Relaxed structures: R-3m YOF(0001) on C2/c Nb2O5(001)

5 cells of YOF(0001) on 2 of Nb2O5(001), with [10-10] along [1-10]; the film is strained by +4.2% and −3.9% in the plane and +0.1% along its normal. The learned potential PET-MAD placed the film on the substrate, for up to three pairs of terminations. DFT then relaxed up to 6 Å on each side of the interface, with the rest of the substrate held and the rest of the film rigid, and the same atoms of each slab alone.

The strained slab of R-3m YOF(0001) alone (30 F, 30 O and 30 Y atoms), relaxed in r2SCAN+rVV10:
90
Lattice="2.434 6.385 0 -7.3021 6.385 0 0 0 30.72" pbc="T T F"
F -0.085 3.945 6.593
F -3.492 5.222 6.593
F -6.901 6.495 6.592
F -0.574 7.77 6.591
F -3.981 9.049 6.592
Y -2.151 3.636 7.677
Y -5.559 4.912 7.677
Y 0.769 6.188 7.676
Y -2.639 7.465 7.676
Y -6.046 8.743 7.677
O -0.875 1.869 8.236
O -1.361 5.699 8.238
O -4.769 6.976 8.237
O -1.847 9.53 8.236
O -5.255 10.807 8.237
O -2.145 3.663 9.925
O -5.553 4.94 9.924
O 0.776 6.218 9.924
O -2.632 7.495 9.924
O -6.04 8.771 9.925
Y -0.861 1.916 10.484
Y -1.347 5.748 10.485
Y -4.755 7.025 10.485
Y -1.834 9.578 10.484
Y -5.242 10.856 10.485
F -0.033 4.088 11.544
F -3.44 5.365 11.544
F -6.848 6.642 11.544
F -0.52 7.918 11.544
F -3.928 9.196 11.544
F -0.821 2.043 12.898
F -1.308 5.874 12.898
F -4.715 7.151 12.898
F -1.795 9.705 12.898
F -5.202 10.982 12.898
Y -0.009 4.173 13.954
Y -3.416 5.45 13.954
Y -6.824 6.727 13.954
Y -0.495 8.004 13.954
Y -3.903 9.281 13.954
O -2.13 3.707 14.51
O -5.538 4.984 14.51
O 0.791 6.261 14.51
O -2.617 7.538 14.51
O -6.025 8.815 14.51
O -0.007 4.182 16.227
O -3.414 5.458 16.227
O -6.822 6.736 16.227
O -0.493 8.013 16.227
O -3.901 9.29 16.227
Y -2.127 3.716 16.784
Y -5.535 4.993 16.784
Y 0.794 6.27 16.784
Y -2.614 7.547 16.784
Y -6.022 8.824 16.784
F -0.828 2.015 17.839
F -1.315 5.846 17.839
F -4.723 7.123 17.839
F -1.802 9.677 17.839
F -5.209 10.954 17.839
F -2.119 3.746 19.185
F -5.527 5.023 19.185
F 0.802 6.3 19.185
F -2.606 7.577 19.185
F -6.014 8.854 19.185
Y -0.801 2.092 20.255
Y -1.288 5.923 20.255
Y -4.695 7.2 20.255
Y -1.775 9.754 20.255
Y -5.182 11.031 20.255
O -0.004 4.175 20.814
O -3.412 5.452 20.814
O -6.82 6.729 20.814
O -0.491 8.006 20.814
O -3.899 9.283 20.814
O -0.789 2.138 22.501
O -1.276 5.969 22.501
O -4.684 7.246 22.501
O -1.763 9.8 22.501
O -5.171 11.077 22.501
Y 0.001 4.201 23.068
Y -3.406 5.478 23.068
Y -6.814 6.755 23.068
Y -0.486 8.032 23.068
Y -3.893 9.309 23.068
F -2.065 3.897 24.155
F -5.472 5.174 24.155
F 0.856 6.451 24.155
F -2.551 7.728 24.155
F -5.959 9.005 24.155
